Relaxed point defects in BaNiO3 (P63/mmc)

Each is one defect in a periodic cell, named by the atoms that it adds and removes. Nearby atoms may have rearranged, and its site needn't be the most stable one. Unless it was free, the lattice is the bulk crystal's, which may come from another functional.

Cs in place of one Ba atom (Ba11CsNi12O36, charge +1), loosely relaxed in r2SCAN:
60
Lattice="0 0 9.5586 8.4745 4.8928 0 0 9.7855 0" pbc="T T T"
O 2.344 3.747 1.198
O 1.591 5.049 1.2
O 7.21 5.411 1.184
O 4.078 5.617 1.196
Cs 8.183 7.992 1.188
O 0.03 8.218 1.184
Ba 2.84 8.227 1.194
O 5.467 8.431 1.19
O 1.255 10.385 1.184
O 4.308 10.596 1.189
O 6.797 10.573 1.19
Ba 5.713 13.023 1.195
Ni 0.018 9.691 2.382
Ni 5.576 9.849 2.386
Ni 2.928 4.953 2.502
O 0.019 1.36 3.576
O 4.161 4.23 3.591
O 2.915 6.384 3.589
Ba 5.748 6.584 3.612
O 1.276 9.009 3.592
O 4.361 9.112 3.612
O 6.835 9.123 3.582
O 5.615 11.279 3.595
O 7.246 13.9 3.607
O 1.683 4.235 3.682
Ba 2.788 11.39 3.668
Ba 8.429 11.392 3.668
Ni 2.922 4.951 4.818
Ni 0.027 9.746 4.773
Ni 5.627 9.83 4.779
O 2.911 3.512 5.978
O 7.261 5.601 5.964
O 1.67 5.663 5.978
O 4.183 5.679 5.98
Ba 2.862 8.207 5.972
Ba 8.469 8.158 5.983
O 0.036 8.299 5.965
O 5.655 8.383 5.969
O 1.275 10.504 5.965
O 6.907 10.533 5.97
O 4.378 10.562 5.97
Ba 5.708 13.052 5.972
Ni 2.921 4.951 7.138
Ni 0.026 9.745 7.155
Ni 5.627 9.83 7.16
O 1.679 4.234 8.272
Ba 5.747 6.584 8.341
O 1.275 9.01 8.337
O 4.363 9.111 8.326
O 5.615 11.278 8.343
Ba 2.789 11.386 8.281
Ba 8.429 11.398 8.279
O 7.244 13.903 8.32
O 0.018 1.362 8.351
O 4.158 4.229 8.366
O 2.914 6.384 8.367
O 6.837 9.123 8.356
Ni 2.925 4.953 9.453
Ni 0.017 9.691 9.544
Ni 5.576 9.848 9.552

Cs in place of one Ba atom (Ba23CsNi24O72, charge -1), relaxed in r2SCAN:
120
Lattice="11.2993 0 -4.7793 -5.6497 9.7855 -4.7793 5.6497 9.7855 4.7793" pbc="T T T"
O 5.649 8.261 -8.363
O 4.38 10.37 -8.367
O 6.917 10.371 -8.359
Ni 5.645 9.71 -7.167
Ba 2.851 11.417 -6.057
Ba 8.446 11.416 -6.057
O 7.194 4.16 -5.989
O 9.671 4.179 -5.981
O 8.445 6.331 -5.995
Ba 5.625 6.495 -5.975
O 4.388 9.019 -5.956
O 6.893 9.018 -5.951
O -1.248 9.057 -5.971
O 1.247 9.056 -5.973
O 0 11.215 -5.972
O 5.643 11.156 -5.965
O 9.754 13.945 -5.965
O 7.276 13.964 -5.973
O 8.503 16.115 -5.959
Ni 8.421 4.904 -4.779
Ni 0 9.774 -4.777
Ni 5.637 9.751 -4.771
Ni 11.293 9.768 -4.777
Ni 2.814 14.682 -4.77
Ni 8.495 14.662 -4.78
Cs 11.3 3.246 -3.582
Ba 5.611 3.25 -3.568
O 2.81 3.443 -3.59
O 8.36 3.478 -3.579
O 1.569 5.604 -3.594
O 4.069 5.609 -3.623
O 7.168 5.633 -3.582
O 9.629 5.676 -3.587
Ba -2.811 8.104 -3.567
Ba 2.815 8.145 -3.583
Ba 8.449 8.171 -3.597
O -0.001 8.329 -3.587
O 5.637 8.324 -3.553
O 11.298 8.327 -3.582
O -1.251 10.491 -3.582
O 1.246 10.489 -3.579
O 4.391 10.493 -3.584
O 6.883 10.499 -3.588
O 10.051 10.49 -3.578
O 12.545 10.49 -3.587
Ba 0.037 13.037 -3.597
Ba 5.65 13.032 -3.606
Ba 11.297 13.021 -3.583
O 2.838 13.228 -3.587
O 8.477 13.211 -3.592
O 1.578 15.395 -3.552
O 4.078 15.39 -3.582
O 7.224 15.368 -3.597
O 9.731 15.375 -3.562
Ba 8.459 17.888 -3.598
Ni 2.834 4.896 -2.405
Ni 8.425 4.911 -2.386
Ni -0.005 9.765 -2.387
Ni 5.642 9.784 -2.388
Ni 11.304 9.768 -2.387
Ni 8.465 14.649 -2.397
Ni -2.774 14.689 -2.396
Ni 2.839 14.661 -2.386
Ni 14.102 14.662 -2.395
Ni 5.647 19.561 -2.387
Ba 11.3 6.477 -1.276
O 1.62 4.189 -1.21
O 4.096 4.176 -1.225
O 7.202 4.177 -1.17
O 9.678 4.19 -1.184
O 2.843 6.345 -1.22
O 8.455 6.346 -1.176
Ba 5.649 6.536 -1.195
O -1.253 9.047 -1.192
O 1.24 9.045 -1.191
O 10.057 9.045 -1.193
O 12.55 9.046 -1.192
O 4.398 9.07 -1.188
O 6.9 9.07 -1.199
O -0.008 11.207 -1.193
O 5.649 11.229 -1.194
O 11.305 11.207 -1.192
Ba 2.826 11.401 -1.194
Ba 8.472 11.402 -1.195
O 1.592 13.929 -1.198
O 4.088 13.932 -1.193
O 7.21 13.933 -1.203
O 9.705 13.929 -1.198
O 2.843 16.096 -1.187
O 8.454 16.096 -1.209
Ba 0.021 16.28 -1.196
Ba 5.648 16.291 -1.196
Ba 2.797 1.631 -1.109
Ba -0.002 6.477 -1.109
Ba 14.15 11.416 -1.109
Ni 2.872 4.911 -0.009
Ni 5.655 9.784 0
Ni 11.302 9.766 0.002
Ni 2.832 14.649 0.001
Ni 8.458 14.661 -0.01
Ni 0.004 19.496 -0.001
O 2.936 3.478 1.182
O 4.129 5.632 1.187
O 1.668 5.675 1.191
Ba 8.483 8.145 1.198
Ba 2.847 8.17 1.212
O 5.66 8.324 1.166
O 11.298 8.329 1.201
O 4.413 10.499 1.199
O 6.906 10.492 1.195
O 10.051 10.49 1.192
O 12.547 10.491 1.197
Ba 5.649 13.031 1.221
O 2.821 13.212 1.196
O 1.566 15.375 1.166
O 4.073 15.367 1.2
Ni 5.66 9.752 2.383
O 4.405 9.018 3.563
O 6.91 9.019 3.568
O 5.655 11.156 3.577
